Relaxed surfaces of GaHfTe (P4/nmm)

Miller indices refer to the conventional cell with roughly a = 3.9 Å, c = 8.3 Å. A slab's termination, or an adsorbate's site, needn't be the most stable one. Unless it was free, the lattice is the bulk crystal's, which may come from another functional.

A (001) slab (4 Ga, 4 Hf and 4 Te atoms), relaxed in r2SCAN:
12
Lattice="3.8383 0 0 0 3.8383 0 0 0 30.2674" pbc="T T F"
Te 0 1.919 7.332
Hf 1.919 0 8.546
Ga 0 0 10.757
Ga 1.919 1.919 10.757
Hf 0 1.919 12.966
Te 1.919 0 14.03
Te 0 1.919 16.237
Hf 1.919 0 17.301
Ga 0 0 19.51
Ga 1.919 1.919 19.51
Hf 0 1.919 21.721
Te 1.919 0 22.936
